Relaxed surfaces of ScMgCd14 (P4/mmm)

Miller indices refer to the conventional cell with roughly a = 6.4 Å, c = 8.6 Å. A slab's termination, or an adsorbate's site, needn't be the most stable one. Unless it was free, the lattice is the bulk crystal's, which may come from another functional.

A (101) slab (28 Cd, 2 Mg and 2 Sc atoms), relaxed in r2SCAN with the first 16 atoms held:
32
Lattice="6.2321 0 0 0 10.8226 0 0 0 22.5582" pbc="T T F"
Cd 1.552 0.945 6.043
Cd 4.681 0.945 6.043
Cd 3.116 3.591 6.149
Cd 1.552 6.362 6.098
Cd 4.68 6.362 6.098
Cd 0 9.077 6.065
Cd 3.116 9.091 6.172
Sc 0 3.653 6.274
Cd 1.549 2.728 8.748
Cd 4.684 2.728 8.748
Cd 0 0.028 8.755
Cd 3.116 0.028 8.755
Cd 0 5.44 8.755
Mg 3.116 5.44 8.755
Cd 1.549 8.151 8.763
Cd 4.684 8.151 8.763
Cd 3.116 1.873 11.314
Cd 1.543 4.541 11.346
Cd 4.689 4.541 11.346
Cd 3.116 7.245 11.279
Cd 1.557 9.999 11.336
Cd 4.675 9.999 11.336
Cd 0 1.848 11.446
Sc 0 7.256 11.38
Cd 1.615 6.286 13.904
Cd 4.617 6.286 13.904
Mg 3.116 8.986 13.856
Cd 0 9.158 13.859
Cd 1.602 0.93 14.113
Cd 4.63 0.93 14.113
Cd 0 3.624 14.059
Cd 3.116 3.602 14.12

A (101) slab with O added as an adsorbate (28 Cd, 2 Mg, 1 O and 2 Sc atoms), relaxed in r2SCAN with the first 16 atoms held:
33
Lattice="6.2321 0 0 0 10.8226 0 0 0 22.5582" pbc="T T F"
Cd 1.59 0.91 6.013
Cd 4.642 0.91 6.013
Cd 3.116 3.583 5.994
Cd 0 3.586 6.068
Cd 1.609 6.266 6.186
Cd 4.623 6.266 6.186
Mg 3.116 8.984 6.199
Cd 0 9.115 6.235
Cd 1.549 4.534 8.747
Cd 4.684 4.534 8.747
Cd 0 1.823 8.755
Cd 3.116 1.823 8.755
Sc 0 7.234 8.755
Cd 3.116 7.234 8.755
Cd 1.549 9.934 8.763
Cd 4.684 9.934 8.763
Cd 4.663 2.704 11.271
Cd 0.057 5.416 11.301
Cd 1.566 8.161 11.318
Cd 4.676 8.203 11.284
Cd 3.118 0.041 11.414
Cd 6.223 0.061 11.378
Mg 3.166 5.406 11.411
Cd 1.607 2.716 11.46
Sc 5.972 3.617 13.92
Cd 4.708 6.473 13.859
Cd 3.096 8.984 13.946
Cd 1.534 0.842 14.009
Cd 1.529 6.335 14.03
Cd 0.053 9.013 14.029
Cd 4.659 0.6 14.227
Cd 2.69 3.675 14.376
O 4.64 2.753 14.847

A (101) slab with O added as an adsorbate (28 Cd, 2 Mg, 1 O and 2 Sc atoms), relaxed in r2SCAN with the first 16 atoms held:
33
Lattice="6.2321 0 0 0 10.8226 0 0 0 22.5582" pbc="T T F"
Cd 1.59 0.91 6.013
Cd 4.642 0.91 6.013
Cd 3.116 3.583 5.994
Cd 0 3.586 6.068
Cd 1.609 6.266 6.186
Cd 4.623 6.266 6.186
Mg 3.116 8.984 6.199
Cd 0 9.115 6.235
Cd 1.549 4.534 8.747
Cd 4.684 4.534 8.747
Cd 0 1.823 8.755
Cd 3.116 1.823 8.755
Sc 0 7.234 8.755
Cd 3.116 7.234 8.755
Cd 1.549 9.934 8.763
Cd 4.684 9.934 8.763
Cd 6.192 0.023 11.35
Cd 1.547 8.159 11.283
Cd 4.645 8.153 11.27
Cd 3.111 0.01 11.386
Cd 4.675 2.697 11.368
Cd 0.02 5.411 11.355
Mg 3.107 5.408 11.351
Cd 1.603 2.682 11.49
Cd 4.594 6.399 13.87
Cd 3.078 9.096 13.947
Cd 1.491 0.843 14.004
Sc 0.117 3.711 14.032
Cd 1.485 6.581 14.019
Cd 6.099 9.073 13.994
Cd 4.631 0.928 14.15
Cd 3.311 3.575 14.263
O 1.426 4.539 15.005

A (101) slab (28 Cd, 2 Mg and 2 Sc atoms), relaxed in r2SCAN with the first 16 atoms held:
32
Lattice="6.2321 0 0 0 10.8226 0 0 0 22.5582" pbc="T T F"
Cd 1.59 0.91 6.013
Cd 4.642 0.91 6.013
Cd 3.116 3.583 5.994
Cd 0 3.586 6.068
Cd 1.609 6.266 6.186
Cd 4.623 6.266 6.186
Mg 3.116 8.984 6.199
Cd 0 9.115 6.235
Cd 1.549 4.534 8.747
Cd 4.684 4.534 8.747
Cd 0 1.823 8.755
Cd 3.116 1.823 8.755
Sc 0 7.234 8.755
Cd 3.116 7.234 8.755
Cd 1.549 9.934 8.763
Cd 4.684 9.934 8.763
Cd 6.231 5.421 11.285
Cd 1.566 8.131 11.308
Cd 4.664 8.133 11.307
Cd 1.57 2.656 11.374
Cd 4.655 2.657 11.374
Mg 3.116 5.403 11.373
Cd 3.114 10.814 11.398
Cd 6.23 10.815 11.365
Sc 6.228 3.641 13.8
Cd 3.111 9.063 13.924
Cd 3.112 3.567 13.976
Cd 1.544 6.337 13.974
Cd 4.683 6.34 13.973
Cd 6.226 9.049 14.002
Cd 1.547 0.921 14.106
Cd 4.676 0.922 14.108
